Relaxed structures: Fm-3m PaAs(100) on Fm-3m Ni(100)

2 cells of PaAs(100) on 5 of Ni(100), with [010] along [01-3]; the film is strained by −4.9% and −4.9% in the plane and +1.2% along its normal. The learned potential PET-MAD placed the film on the substrate, for up to three pairs of terminations. DFT then relaxed up to 6 Å on each side of the interface, with the rest of the substrate held and the rest of the film rigid, and the same atoms of each slab alone.

The interface (8 As, 35 Ni and 8 Pa atoms), relaxed in r2SCAN+rVV10:
51
Lattice="2.4529 4.9059 0 -4.9059 2.4529 0 0 0 34.56" pbc="T T F"
Ni 0 0 6.507
Ni -2.453 2.453 6.507
Ni 0 2.453 6.507
Ni -2.453 4.906 6.507
Ni 0 4.906 6.507
Ni -1.226 1.226 8.241
Ni -3.679 3.679 8.241
Ni -1.226 3.679 8.241
Ni 1.227 3.679 8.241
Ni -1.226 6.132 8.241
Ni 0 0 9.976
Ni -2.453 2.453 9.976
Ni 0 2.453 9.976
Ni -2.453 4.906 9.976
Ni 0 4.906 9.976
Ni -1.226 1.226 11.71
Ni -3.679 3.679 11.71
Ni -1.226 3.679 11.71
Ni 1.227 3.679 11.71
Ni -1.226 6.132 11.71
Ni -0.001 0.003 13.434
Ni -2.453 2.449 13.433
Ni -0.004 2.451 13.433
Ni 0.003 4.905 13.433
Ni -2.454 4.905 13.451
Ni -1.215 3.638 15.145
Ni -3.72 3.664 15.145
Ni 1.212 3.717 15.145
Ni -1.188 6.144 15.145
Ni -1.228 1.224 15.209
Ni -2.455 4.903 16.694
Ni 0.024 2.447 16.959
Ni -2.451 2.476 16.959
Ni -0.027 4.906 16.959
Ni -2.458 7.331 16.959
As -3.686 2.44 19.044
As -0.008 3.671 19.044
Pa -2.463 4.895 19.04
Pa -1.232 1.216 19.126
Pa -3.691 2.44 21.939
Pa -0.012 3.666 21.939
As -2.465 4.893 22.023
As -1.239 1.213 22.072
As -3.694 2.44 24.783
As -0.015 3.666 24.783
Pa -1.239 1.212 25.006
Pa -2.466 4.891 25.006
Pa -3.699 2.429 27.567
Pa -0.02 3.656 27.567
As -1.248 1.2 28.084
As -2.474 4.879 28.084

The strained slab of Fm-3m PaAs(100) alone (8 As and 8 Pa atoms), relaxed in r2SCAN+rVV10:
16
Lattice="2.4529 4.9059 0 -4.9059 2.4529 0 0 0 22.4" pbc="T T F"
As -3.705 2.424 6.51
As -0.025 3.65 6.51
Pa -1.252 1.197 7.078
Pa -2.478 4.876 7.078
Pa -3.7 2.428 9.601
Pa -0.022 3.654 9.601
As -1.247 1.201 9.914
As -2.474 4.881 9.914
As -3.702 2.436 12.545
As -0.023 3.663 12.545
Pa -1.247 1.208 12.767
Pa -2.474 4.888 12.767
Pa -3.707 2.426 15.329
Pa -0.028 3.653 15.329
As -1.256 1.196 15.845
As -2.482 4.876 15.845
